Relaxed structures: Fm-3m LiF(100) on Fm-3m CaTe(100)

5 cells of LiF(100) on 2 of CaTe(100), with [031] along [001]; the film is strained by +1.4% and +1.4% in the plane and −0.7% along its normal. The learned potential PET-MAD placed the film on the substrate, for up to three pairs of terminations. DFT then relaxed up to 6 Å on each side of the interface, with the rest of the substrate held and the rest of the film rigid, and the same atoms of each slab alone.

The interface (12 Ca, 45 F, 45 Li and 12 Te atoms), relaxed in r2SCAN+rVV10:
114
Lattice="4.497 4.497 0 -4.497 4.497 0 0 0 48" pbc="T T F"
Te -4.494 4.496 6.64
Te 0.003 4.496 6.64
Ca -2.244 2.248 6.805
Ca -2.244 6.745 6.805
Ca -4.49 4.5 9.845
Ca 0.007 4.5 9.845
Te -2.246 2.25 9.897
Te -2.246 6.747 9.897
Te 0 0 13.051
Ca -2.248 2.248 13.051
Ca 2.248 2.248 13.051
Te 0 4.497 13.051
Ca 0 0 16.231
Te -2.248 2.248 16.231
Te 2.248 2.248 16.231
Ca 0 4.497 16.231
Te 0.016 0.016 19.401
Te -0.011 4.484 19.403
Ca 2.236 6.734 19.396
Ca -2.23 6.76 19.396
Te 2.303 2.326 22.555
Ca -0.11 4.441 22.566
Ca -4.376 4.556 22.556
Te 2.204 6.673 22.555
F -0.719 4.137 25.184
F -3.719 4.881 25.205
Li -2.711 3.07 25.397
Li -1.726 5.955 25.402
Li 0.031 2.258 25.519
F 0.029 6.758 25.618
F 1.82 3.18 25.699
Li 3.563 4.037 25.687
Li 0.995 4.986 25.678
F 2.74 5.843 25.698
F 0.031 2.262 27.537
F -2.645 3.209 27.503
F -1.79 5.812 27.502
Li 0.031 6.76 27.534
Li 1.816 3.135 27.57
Li -0.88 4.074 27.555
F 3.659 4.06 27.595
Li -3.557 4.949 27.552
F 0.898 4.961 27.591
Li 2.74 5.889 27.57
Li 0.029 2.261 29.538
Li -2.672 3.169 29.535
F 1.832 3.152 29.532
F -0.874 4.058 29.537
Li 3.63 4.06 29.535
F -3.561 4.965 29.537
Li 0.926 4.961 29.535
Li -1.767 5.855 29.535
F 2.727 5.87 29.532
F 0.031 6.76 29.529
F 0.031 2.263 31.509
F -2.667 3.162 31.509
Li 1.83 3.162 31.509
Li -0.868 4.062 31.509
F 3.629 4.062 31.509
Li -3.567 4.961 31.509
F 0.93 4.961 31.509
F -1.768 5.861 31.509
Li 2.729 5.861 31.509
Li 0.031 6.76 31.509
Li 0.031 2.263 33.479
Li -2.667 3.162 33.479
F 1.83 3.162 33.479
F -0.868 4.062 33.479
Li 3.629 4.062 33.479
F -3.567 4.961 33.479
Li 0.93 4.961 33.479
Li -1.768 5.861 33.479
F 2.729 5.861 33.479
F 0.031 6.76 33.479
F 0.031 2.263 35.449
F -2.667 3.162 35.449
Li 1.83 3.162 35.449
Li -0.868 4.062 35.449
F 3.629 4.062 35.449
Li -3.567 4.961 35.449
F 0.93 4.961 35.449
F -1.768 5.861 35.449
Li 2.729 5.861 35.449
Li 0.031 6.76 35.449
Li 0.031 2.263 37.419
Li -2.667 3.162 37.419
F 1.83 3.162 37.419
F -0.868 4.062 37.419
Li 3.629 4.062 37.419
F -3.567 4.961 37.419
Li 0.93 4.961 37.419
Li -1.768 5.861 37.419
F 2.729 5.861 37.419
F 0.031 6.76 37.419
F 0.033 2.263 39.391
F -2.665 3.162 39.391
Li 1.835 3.165 39.403
Li -0.863 4.064 39.403
F 3.631 4.061 39.391
Li -3.561 4.964 39.403
F 0.932 4.961 39.391
F -1.766 5.86 39.391
Li 2.734 5.863 39.403
Li 0.036 6.763 39.403
Li 0.032 2.263 41.322
Li -2.666 3.162 41.322
Li 3.63 4.062 41.322
Li 0.932 4.961 41.322
Li -1.767 5.86 41.322
F 1.834 3.163 41.402
F -0.865 4.062 41.402
F -3.563 4.962 41.402
F 2.733 5.861 41.402
F 0.035 6.76 41.402

The strained slab of Fm-3m LiF(100) alone (45 F and 45 Li atoms), relaxed in r2SCAN+rVV10:
90
Lattice="4.497 4.497 0 -4.497 4.497 0 0 0 30.24" pbc="T T F"
F 1.835 3.164 7.213
F -0.865 4.063 7.212
F -3.562 4.962 7.212
F 2.733 5.861 7.212
F 0.035 6.761 7.212
Li 0.033 2.262 7.271
Li -2.666 3.166 7.271
Li 3.628 4.06 7.272
Li 0.936 4.962 7.272
Li -1.763 5.859 7.271
F 0.035 2.264 9.208
F -2.663 3.164 9.208
Li 1.831 3.162 9.195
Li -0.867 4.063 9.197
F 3.633 4.063 9.209
Li -3.563 4.961 9.197
F 0.934 4.962 9.209
F -1.764 5.861 9.209
Li 2.733 5.862 9.195
Li 0.033 6.76 9.197
Li 0.032 2.264 11.18
Li -2.666 3.162 11.181
F 1.833 3.164 11.179
F -0.865 4.063 11.179
Li 3.629 4.063 11.179
F -3.563 4.963 11.179
Li 0.933 4.961 11.179
Li -1.766 5.862 11.18
F 2.732 5.862 11.179
F 0.034 6.761 11.179
F 0.033 2.265 13.153
F -2.665 3.164 13.153
Li 1.832 3.164 13.153
Li -0.866 4.063 13.153
F 3.631 4.063 13.153
Li -3.565 4.963 13.153
F 0.932 4.963 13.153
F -1.766 5.862 13.153
Li 2.731 5.862 13.153
Li 0.033 6.762 13.153
Li 0.033 2.265 15.123
Li -2.665 3.164 15.123
F 1.832 3.164 15.123
F -0.866 4.063 15.123
Li 3.631 4.063 15.123
F -3.565 4.963 15.123
Li 0.932 4.963 15.123
Li -1.766 5.862 15.123
F 2.731 5.862 15.123
F 0.033 6.762 15.123
F 0.033 2.265 17.093
F -2.665 3.164 17.093
Li 1.832 3.164 17.093
Li -0.866 4.063 17.093
F 3.631 4.063 17.093
Li -3.565 4.963 17.093
F 0.932 4.963 17.093
F -1.766 5.862 17.093
Li 2.731 5.862 17.093
Li 0.033 6.762 17.093
Li 0.033 2.265 19.063
Li -2.665 3.164 19.063
F 1.832 3.164 19.063
F -0.866 4.063 19.063
Li 3.631 4.063 19.063
F -3.565 4.963 19.063
Li 0.932 4.963 19.063
Li -1.766 5.862 19.063
F 2.731 5.862 19.063
F 0.033 6.762 19.063
F 0.035 2.264 21.035
F -2.663 3.164 21.035
Li 1.837 3.167 21.047
Li -0.861 4.066 21.047
F 3.633 4.063 21.035
Li -3.559 4.965 21.047
F 0.934 4.963 21.035
F -1.764 5.862 21.035
Li 2.736 5.865 21.047
Li 0.038 6.764 21.047
Li 0.034 2.264 22.966
Li -2.664 3.164 22.966
F 1.836 3.164 23.046
F -0.863 4.064 23.046
Li 3.632 4.063 22.966
F -3.561 4.963 23.046
Li 0.934 4.963 22.966
Li -1.765 5.862 22.966
F 2.735 5.863 23.046
F 0.037 6.762 23.046
